Relaxed crystal structures

Ni(OH)2 (P-3m1), relaxed in r2SCAN+rVV10:
{"group": "P-3m1", "cell": {"a": 3.117, "c": 4.448}, "sites": [["Ni", "1a", 0, 0, 0], ["O", "2d", "1/3", "2/3", 0.226], ["H", "2d", "1/3", "2/3", 0.443]]}

GdO(OH) (R-3m), relaxed in r2SCAN+rVV10:
{"group": "R-3m", "cell": {"a": 3.747, "c": 23.613}, "sites": [["Gd", "6c", 0, 0, 0.3958], ["O", "6c", 0, 0, 0.2978], ["O", "6c", 0, 0, 0.1172], ["H", "6c", 0, 0, 0.1581]]}

Ni(OH)2 (R-3m), relaxed in r2SCAN+rVV10:
{"group": "R-3m", "cell": {"a": 3.103, "c": 13.897}, "sites": [["Ni", "3a", 0, 0, 0], ["O", "6c", 0, 0, 0.2607], ["H", "6c", 0, 0, 0.1913]]}

Ni3Si2O5(OH)4 (P31m), relaxed in r2SCAN+rVV10:
{"group": "P31m", "cell": {"a": 5.276, "c": 7.177}, "sites": [["Ni", "3c", 0.3323, 0, 0.457], ["Si", "2b", "1/3", "2/3", 0.0756], ["O", "2b", "1/3", "2/3", 0.2978], ["O", "3c", 0.5158, 0, 0.9907], ["O", "3c", 0.6657, 0, 0.5923], ["O", "1a", 0, 0, 0.3061], ["H", "3c", 0.6559, 0, 0.7264], ["H", "1a", 0, 0, 0.172]]}

NiMnO2(OH)2 (P-3m1), relaxed in r2SCAN+rVV10:
{"group": "P-3m1", "cell": {"a": 2.94, "c": 9.432}, "sites": [["Mn", "1a", 0, 0, 0], ["Ni", "1b", 0, 0, 0.5], ["O", "2d", "1/3", "2/3", 0.1001], ["O", "2d", "1/3", "2/3", 0.3919], ["H", "2d", "1/3", "2/3", 0.2882]]}

MnO(OH) (P21), relaxed in r2SCAN+rVV10:
{"group": "P2_1", "cell": {"a": 4.928, "b": 3.154, "c": 5.1, "beta": 112.64}, "sites": [["Mn", "2a", 0.0061, 0, 0.2384], ["O", "2a", 0.2211, 0.0504, 0.6456], ["O", "2a", 0.7834, 0.9601, 0.8518], ["H", "2a", 0.4425, 0.0276, 0.7277]]}

Ni2O(OH)3 (Cm), relaxed in r2SCAN+rVV10:
{"group": "Cm", "cell": {"a": 10.47, "b": 2.987, "c": 5.188, "beta": 122.67}, "sites": [["Ni", "2a", 0, 0, 0], ["Ni", "2a", 0.5064, 0, 0.5175], ["O", "2a", 0.1198, 0, 0.4683], ["O", "2a", 0.6052, 0, 0.9496], ["O", "2a", 0.8795, 0, 0.5214], ["O", "2a", 0.3939, 0, 0.0707], ["H", "2a", 0.2289, 0, 0.5682], ["H", "2a", 0.7776, 0, 0.3318], ["H", "2a", 0.2853, 0, 0.9882]]}

Gd(OH)3 (Cmcm), relaxed in r2SCAN+rVV10:
{"group": "Cmcm", "cell": {"a": 3.461, "b": 10.777, "c": 7.252}, "sites": [["Gd", "4c", 0, 0.2304, 0.25], ["O", "4c", 0, 0.5878, 0.25], ["O", "8f", 0, 0.1633, 0.5685], ["H", "4c", 0, 0.4991, 0.25], ["H", "8f", 0, 0.0747, 0.5855]]}

Cr(OH)3 (P1), relaxed in r2SCAN+rVV10:
{"group": "P1", "cell": {"a": 5.215, "b": 5.148, "c": 5.186, "alpha": 77.6, "beta": 111.04, "gamma": 122.87}, "sites": [["Cr", "1a", 0.3333, 0.6667, 0], ["Cr", "1a", 0.6608, 0.3466, -0.0014], ["O", "1a", 0.4256, -0.0106, 0.2332], ["O", "1a", 0.0637, 0.3483, 0.2341], ["O", "1a", 0.743, 0.674, 0.2153], ["O", "1a", 0.5788, 0.0208, 0.7917], ["O", "1a", 0.9296, 0.6663, 0.7732], ["O", "1a", 0.2675, 0.3517, 0.7898], ["H", "1a", 0.7828, 0.6329, 0.4165], ["H", "1a", 0.5372, 0.022, 0.5916], ["H", "1a", 0.2087, 0.3753, 0.5862], ["H", "1a", 0.2124, -0.0613, 0.2195], ["H", "1a", 0.9967, 0.1346, 0.2143], ["H", "1a", 0.9617, 0.8711, 0.7764]]}

Ni2(OH)4·H2O (P1), relaxed in r2SCAN+rVV10:
{"group": "P1", "cell": {"a": 5.409, "b": 3.058, "c": 6.989, "alpha": 95.86, "beta": 84.13, "gamma": 90.22}, "sites": [["Ni", "1a", 0, 0, 0], ["Ni", "1a", 0.493, 0.506, 0.0078], ["O", "1a", 0.3043, 0.0338, 0.1512], ["O", "1a", 0.8154, 0.5302, 0.161], ["O", "1a", 0.6844, -0.023, 0.867], ["O", "1a", 0.1864, 0.4667, 0.8557], ["O", "1a", 0.5648, 0.1808, 0.4906], ["H", "1a", 0.2885, 0.0601, 0.2903], ["H", "1a", 0.8653, 0.6317, 0.2862], ["H", "1a", 0.6954, -0.0079, 0.7293], ["H", "1a", 0.2011, 0.4092, 0.7173], ["H", "1a", 0.6257, 0.2145, 0.3559], ["H", "1a", 0.5496, 0.481, 0.5503]]}
